Relaxed surfaces of ThFeC2 (Amm2)

Miller indices refer to the conventional cell with roughly a = 3.8 Å, b = 4.5 Å, c = 6.1 Å. A slab's termination, or an adsorbate's site, needn't be the most stable one. Unless it was free, the lattice is the bulk crystal's, which may come from another functional.

A (113) slab (12 C, 6 Fe and 6 Th atoms, net moment 0.3 μB), relaxed in RPBE with the first 15 atoms held:
24
Lattice="5.4137 0 0 -0.7651 5.9096 0 0 0 24.9838" pbc="T T F"
Th -0.741 5.903 6.731
C 2.891 0.081 7.115
C 3.297 1.401 7.314
Fe 4.475 2.866 7.266
Th 1.925 3.711 8.222
C 4.62 4.139 8.634
Fe 1.949 0.759 8.728
C -0.181 5.31 9.178
Th 4.607 1.675 9.933
C 1.91 2.007 10.334
Fe 3.862 4.583 10.452
C 2.51 3.192 10.864
Th 1.12 5.468 11.619
C 3.837 5.8 12.02
Fe 1.14 2.466 12.139
C 5.233 1.052 12.57
Th 3.803 3.411 13.299
C 1.162 3.675 13.656
Fe 3.822 0.342 13.817
C 1.645 4.923 14.163
Th 1.16 1.19 14.948
C 3.895 1.609 15.251
Fe 0.328 4.032 15.351
C 4.54 2.663 15.738

A (113) slab with N added as an adsorbate (12 C, 6 Fe, 1 N and 6 Th atoms, net moment 0.4 μB), relaxed in RPBE with the first 15 atoms held:
25
Lattice="5.4137 0 0 -0.7651 5.9096 0 0 0 24.9838" pbc="T T F"
C 4.546 2.638 6.74
Fe 0.327 4.011 7.131
C 3.899 1.578 7.215
Th 1.165 1.167 7.53
C 1.653 4.9 8.315
Fe 3.829 0.318 8.66
C 1.163 3.662 8.828
Th 3.811 3.35 9.178
C 5.202 1.075 9.933
Fe 1.14 2.466 10.345
C 3.837 5.8 10.464
Th 1.12 5.468 10.864
C 2.51 3.192 11.619
Fe 3.862 4.583 12.031
C 1.91 2.007 12.15
Th 4.627 1.681 12.531
C -0.153 5.331 13.291
Fe 1.969 0.769 13.73
C 4.612 4.146 13.756
Th 1.981 3.783 14.386
C 3.484 1.586 14.979
C 3.175 0.255 15.157
Fe 4.604 3.067 15.307
Th 0.222 0.116 15.826
N 0.354 4.017 16.24

A (113) slab (12 C, 6 Fe and 6 Th atoms), relaxed in RPBE with the first 15 atoms held:
24
Lattice="5.4137 0 0 -0.7651 5.9096 0 0 0 24.9838" pbc="T T F"
C 4.546 2.638 6.74
Fe 0.327 4.011 7.131
C 3.899 1.578 7.215
Th 1.165 1.167 7.53
C 1.653 4.9 8.315
Fe 3.829 0.318 8.66
C 1.163 3.662 8.828
Th 3.811 3.35 9.178
C 5.202 1.075 9.933
Fe 1.14 2.466 10.345
C 3.837 5.8 10.464
Th 1.12 5.468 10.864
C 2.51 3.192 11.619
Fe 3.862 4.583 12.031
C 1.91 2.007 12.15
Th 4.618 1.691 12.503
C -0.168 5.373 13.261
Fe 1.969 0.789 13.745
C 4.655 4.186 13.819
Th 1.935 3.739 14.251
C 3.317 1.431 15.156
Fe 4.479 2.908 15.17
C 2.911 0.108 15.35
Th 0.036 0.033 15.722
